Relaxed structures: Im-3m Li(110) on Fm-3m Fe3Si(111)

8 cells of Li(110) on 5 of Fe3Si(111), with [001] along [1-21]; the film is strained by +0.9% and −1.1% in the plane and +0.5% along its normal. The learned potential PET-MAD placed the film on the substrate, for up to three pairs of terminations. DFT then relaxed up to 6 Å on each side of the interface, with the rest of the substrate held and the rest of the film rigid, and the same atoms of each slab alone.

The interface (Fe60Li40Si20), relaxed in r2SCAN+rVV10:
120
Lattice="0 6.869 0 -9.9146 -3.4345 0 0 0 38.4" pbc="T T F"
Fe -7.932 -2.29 7.676
Fe -5.949 1.145 7.676
Fe -1.983 1.145 7.676
Fe -3.966 4.579 7.676
Fe 0 4.579 7.676
Fe -5.949 -1.145 8.485
Fe -7.932 2.29 8.485
Fe -3.966 2.29 8.485
Fe 0 2.29 8.485
Fe -1.983 5.724 8.485
Fe -7.932 0 9.295
Fe -3.966 0 9.295
Fe 0 0 9.295
Fe -5.949 3.434 9.295
Fe -1.983 3.434 9.295
Si -7.932 -2.29 10.104
Si -5.949 1.145 10.104
Si -1.983 1.145 10.104
Si -3.966 4.579 10.104
Si 0 4.579 10.104
Fe -5.949 -1.145 10.914
Fe -7.932 2.29 10.914
Fe -3.966 2.29 10.914
Fe 0 2.29 10.914
Fe -1.983 5.724 10.914
Fe -7.932 0 11.723
Fe -3.966 0 11.723
Fe 0 0 11.723
Fe -5.949 3.434 11.723
Fe -1.983 3.434 11.723
Fe -7.932 -2.29 12.533
Fe -5.949 1.145 12.533
Fe -1.983 1.145 12.533
Fe -3.966 4.579 12.533
Fe 0 4.579 12.533
Si -5.949 -1.145 13.342
Si -7.932 2.29 13.342
Si -3.966 2.29 13.342
Si 0 2.29 13.342
Si -1.983 5.724 13.342
Fe -7.932 0 14.152
Fe -3.966 0 14.152
Fe 0 0 14.152
Fe -5.949 3.434 14.152
Fe -1.983 3.434 14.152
Fe -7.93 -2.288 14.923
Fe -9.912 1.144 14.939
Fe -5.949 1.145 14.939
Fe -1.982 1.146 14.934
Fe -3.964 4.58 14.934
Fe -9.914 -1.147 15.777
Fe -5.945 -1.147 15.778
Fe -7.929 2.295 15.78
Fe -3.964 2.293 15.77
Fe -1.979 5.727 15.772
Si -7.928 0.007 16.615
Si -3.966 0.007 16.619
Si -5.941 3.431 16.628
Si -1.975 3.44 16.619
Si 0.001 6.866 16.63
Fe -7.927 -2.294 17.282
Fe -9.905 1.148 17.325
Fe -5.95 1.148 17.326
Fe -1.978 1.148 17.312
Fe -3.96 4.584 17.311
Fe -9.913 -1.161 18.213
Fe -5.936 -1.16 18.212
Fe -7.925 2.307 18.241
Fe -3.97 2.3 18.198
Fe -1.964 5.737 18.2
Fe -7.925 0.006 19.011
Fe -3.967 0.01 19.022
Fe -1.967 3.444 19.02
Fe -5.931 3.428 19.087
Fe -0.002 6.862 19.094
Si -7.925 -2.239 19.566
Si -2.031 1.183 19.643
Si -3.906 4.616 19.64
Si -9.876 1.089 19.664
Si -5.975 1.088 19.662
Li -4.124 2.363 20.758
Li -1.818 5.796 20.757
Li -9.892 -1.384 20.865
Li -5.957 -1.391 20.866
Li -7.918 2.595 20.958
Li -3.914 -0.002 21.536
Li -7.923 0.146 21.532
Li -2.029 3.434 21.532
Li -0.428 -0.075 22.914
Li -5.47 3.39 22.95
Li -7.926 -1.844 23.633
Li -0.305 3.596 23.743
Li -5.617 0.133 23.753
Li -2.779 1.656 23.752
Li -3.117 5.095 23.761
Li -7.897 1.848 23.953
Li -5.473 -1.673 26.137
Li -7.951 0.044 26.137
Li -2.994 0.044 26.137
Li -5.473 1.761 26.137
Li -0.515 1.761 26.137
Li -7.951 3.478 26.137
Li -2.994 3.478 26.137
Li -0.515 5.196 26.137
Li -7.953 -1.67 28.564
Li -5.475 0.047 28.564
Li -0.518 0.047 28.564
Li -7.953 1.764 28.564
Li -2.996 1.764 28.564
Li -5.475 3.481 28.564
Li -0.518 3.481 28.564
Li -2.996 5.199 28.564
Li -5.482 -1.669 30.936
Li -7.961 0.049 30.936
Li -3.004 0.049 30.936
Li -5.482 1.766 30.936
Li -0.525 1.766 30.936
Li -7.961 3.483 30.936
Li -3.004 3.483 30.936
Li -0.525 5.2 30.936

The strained slab of Im-3m Li(110) alone (Li40), relaxed in r2SCAN+rVV10:
40
Lattice="0 6.869 0 -9.9146 -3.4345 0 0 0 23.04" pbc="T T F"
Li -5.456 -1.663 6.725
Li -7.934 0.054 6.725
Li -2.977 0.054 6.725
Li -5.456 1.772 6.725
Li -0.499 1.772 6.725
Li -7.934 3.489 6.725
Li -2.977 3.489 6.725
Li -0.499 5.206 6.725
Li -7.927 -1.665 9.095
Li -5.448 0.052 9.095
Li -0.491 0.052 9.095
Li -7.927 1.77 9.095
Li -2.969 1.77 9.095
Li -5.448 3.487 9.095
Li -0.491 3.487 9.095
Li -2.969 5.204 9.095
Li -5.445 -1.668 11.517
Li -7.923 0.049 11.517
Li -2.966 0.049 11.517
Li -5.445 1.766 11.517
Li -0.487 1.766 11.517
Li -7.923 3.483 11.517
Li -2.966 3.483 11.517
Li -0.487 5.2 11.517
Li -7.926 -1.666 13.943
Li -5.447 0.052 13.943
Li -0.49 0.052 13.943
Li -7.926 1.769 13.943
Li -2.968 1.769 13.943
Li -5.447 3.486 13.943
Li -0.49 3.486 13.943
Li -2.968 5.203 13.943
Li -5.455 -1.664 16.315
Li -7.933 0.053 16.315
Li -2.976 0.053 16.315
Li -5.455 1.771 16.315
Li -0.497 1.771 16.315
Li -7.933 3.488 16.315
Li -2.976 3.488 16.315
Li -0.497 5.205 16.315

The interface (Fe60Li40Si20), relaxed in r2SCAN+rVV10:
120
Lattice="0 6.869 0 -9.9146 -3.4345 0 0 0 38.4" pbc="T T F"
Fe -7.932 0 7.597
Fe -3.966 0 7.597
Fe 0 0 7.597
Fe -5.949 3.434 7.597
Fe -1.983 3.434 7.597
Si -7.932 -2.29 8.407
Si -5.949 1.145 8.407
Si -1.983 1.145 8.407
Si -3.966 4.579 8.407
Si 0 4.579 8.407
Fe -5.949 -1.145 9.216
Fe -7.932 2.29 9.216
Fe -3.966 2.29 9.216
Fe 0 2.29 9.216
Fe -1.983 5.724 9.216
Fe -7.932 0 10.026
Fe -3.966 0 10.026
Fe 0 0 10.026
Fe -5.949 3.434 10.026
Fe -1.983 3.434 10.026
Fe -7.932 -2.29 10.835
Fe -5.949 1.145 10.835
Fe -1.983 1.145 10.835
Fe -3.966 4.579 10.835
Fe 0 4.579 10.835
Si -5.949 -1.145 11.645
Si -7.932 2.29 11.645
Si -3.966 2.29 11.645
Si 0 2.29 11.645
Si -1.983 5.724 11.645
Fe -7.932 0 12.454
Fe -3.966 0 12.454
Fe 0 0 12.454
Fe -5.949 3.434 12.454
Fe -1.983 3.434 12.454
Fe -7.932 -2.29 13.264
Fe -5.949 1.145 13.264
Fe -1.983 1.145 13.264
Fe -3.966 4.579 13.264
Fe 0 4.579 13.264
Fe -5.949 -1.145 14.073
Fe -7.932 2.29 14.073
Fe -3.966 2.29 14.073
Fe 0 2.29 14.073
Fe -1.983 5.724 14.073
Si -9.913 -3.433 14.888
Si -7.931 0.001 14.888
Si -3.965 -0.001 14.887
Si -5.947 3.435 14.891
Si -1.982 3.435 14.891
Fe -7.928 -2.288 15.694
Fe -9.912 1.147 15.694
Fe -5.948 1.145 15.706
Fe -1.978 1.145 15.706
Fe -3.963 4.58 15.697
Fe -9.907 -1.141 16.476
Fe -5.946 -1.149 16.48
Fe -7.933 2.293 16.476
Fe -3.963 2.29 16.467
Fe -1.98 5.721 16.48
Fe -7.922 0.008 17.333
Fe -3.962 0.002 17.325
Fe -0.003 0.008 17.333
Fe -5.948 3.424 17.341
Fe -1.976 3.424 17.34
Si -7.927 -2.282 18.136
Si -9.911 1.153 18.137
Si -3.961 4.581 18.143
Si -5.95 1.134 18.178
Si -1.974 1.135 18.177
Fe -5.942 -1.156 18.933
Fe -9.908 -1.132 18.924
Fe -7.929 2.303 18.924
Fe -3.962 2.292 18.89
Fe -1.98 5.714 18.934
Fe -9.913 -3.422 19.643
Fe -7.925 0.013 19.645
Fe -3.962 0.017 19.619
Fe -5.916 3.415 19.662
Fe -2.008 3.416 19.661
Li -7.953 -2.256 20.846
Li -9.888 1.177 20.846
Li -3.963 4.579 20.946
Li -5.906 -0.432 21.467
Li -2.021 -0.433 21.466
Li -3.962 1.883 21.505
Li -7.288 2.006 21.466
Li -0.641 2.003 21.463
Li -8.615 -0.335 23.369
Li -9.23 3.096 23.379
Li -6.441 4.439 23.478
Li -1.497 4.433 23.47
Li -3.962 -0.486 23.667
Li -3.969 3.157 23.842
Li -6.245 1.319 23.923
Li -1.682 1.321 23.925
Li -8.913 -2.137 26.126
Li -6.434 -0.42 26.126
Li -1.477 -0.42 26.126
Li -8.913 1.298 26.126
Li -3.956 1.298 26.126
Li -6.434 3.015 26.126
Li -1.477 3.015 26.126
Li -3.956 4.732 26.126
Li -6.437 -2.134 28.552
Li -8.915 -0.417 28.552
Li -3.958 -0.417 28.552
Li -6.437 1.301 28.552
Li -1.48 1.301 28.552
Li -8.915 3.018 28.552
Li -3.958 3.018 28.552
Li -1.48 4.735 28.552
Li -8.923 -2.132 30.924
Li -6.444 -0.415 30.924
Li -1.487 -0.415 30.924
Li -8.923 1.302 30.924
Li -3.966 1.302 30.924
Li -6.444 3.02 30.924
Li -1.487 3.02 30.924
Li -3.966 4.737 30.924
